Relaxed structures: Pm-3m LaMg(110) on Im-3m W(110)

2 cells of LaMg(110) on 6 of W(110), with [1-10] along [1-1-1]; the film is strained by −2.4% and −2.4% in the plane and +1.5% along its normal. The learned potential PET-MAD placed the film on the substrate, for up to three pairs of terminations. DFT then relaxed up to 6 Å on each side of the interface, with the rest of the substrate held and the rest of the film rigid, and the same atoms of each slab alone.

The interface (10 La, 10 Mg and 36 W atoms), relaxed in r2SCAN+rVV10:
56
Lattice="-5.4713 0 0 0 -7.7376 0 0 0 38.4" pbc="T T F"
W -4.559 -6.445 6.801
W -1.823 -6.445 6.801
W -5.47 -3.866 6.801
W -2.735 -3.866 6.801
W -3.647 -1.287 6.801
W -0.911 -1.287 6.801
W -5.47 -7.736 8.953
W -2.734 -7.736 8.953
W -3.646 -5.157 8.953
W -0.911 -5.157 8.953
W -4.558 -2.578 8.953
W -1.823 -2.578 8.953
W -4.559 -6.448 11.181
W -1.824 -6.448 11.181
W -2.736 -3.869 11.181
W 0 -3.869 11.181
W -3.647 -1.29 11.181
W -0.912 -1.29 11.181
W -5.468 -7.736 13.413
W -3.65 -5.158 13.412
W -0.915 -5.158 13.414
W -4.561 -2.58 13.412
W -1.825 -2.578 13.412
W -2.734 -0.002 13.411
W -4.564 -6.449 15.644
W -1.823 -6.444 15.642
W -2.743 -3.868 15.645
W -5.466 -3.867 15.655
W -3.649 -1.284 15.661
W -0.902 -1.293 15.66
W -0.924 -5.155 17.847
W -1.796 -2.564 17.802
W -2.764 -0.025 17.819
W -0.017 -7.713 17.869
W -3.633 -5.144 17.853
W -4.549 -2.593 17.934
Mg -5.088 -4.67 20.357
La -2.388 -6.711 20.466
La -2.349 -2.98 20.538
Mg -5.087 -1.091 20.476
La -0.131 -6.748 23.343
Mg -2.873 -0.943 23.339
Mg -2.882 -4.838 23.384
La -0.117 -2.889 23.379
La -2.808 -6.756 26.214
Mg -0.072 -4.822 26.214
La -2.808 -2.888 26.214
Mg -0.072 -0.953 26.214
La -0.071 -6.756 29.037
La -0.071 -2.888 29.037
Mg -2.804 -4.823 29.06
Mg -2.804 -0.954 29.06
La -2.807 -6.758 31.805
Mg -0.073 -4.823 31.763
La -2.807 -2.889 31.805
Mg -0.073 -0.954 31.763

The strained slab of Pm-3m LaMg(110) alone (10 La and 10 Mg atoms), relaxed in r2SCAN+rVV10:
20
Lattice="-5.4713 0 0 0 -7.7376 0 0 0 25.6" pbc="T T F"
La -2.712 -6.711 7.204
Mg -5.449 -4.773 7.2
La -2.712 -2.836 7.204
Mg -5.449 -0.905 7.199
La -5.425 -6.709 10.016
Mg -2.686 -4.773 9.958
La -5.425 -2.838 10.016
Mg -2.686 -0.904 9.96
La -2.704 -6.707 12.808
Mg -5.439 -4.773 12.808
La -2.704 -2.838 12.808
Mg -5.439 -0.904 12.808
La -5.438 -6.707 15.63
La -5.438 -2.838 15.63
Mg -2.7 -4.774 15.654
Mg -2.7 -0.905 15.654
La -2.703 -6.709 18.399
Mg -5.44 -4.774 18.357
La -2.703 -2.84 18.399
Mg -5.44 -0.905 18.357
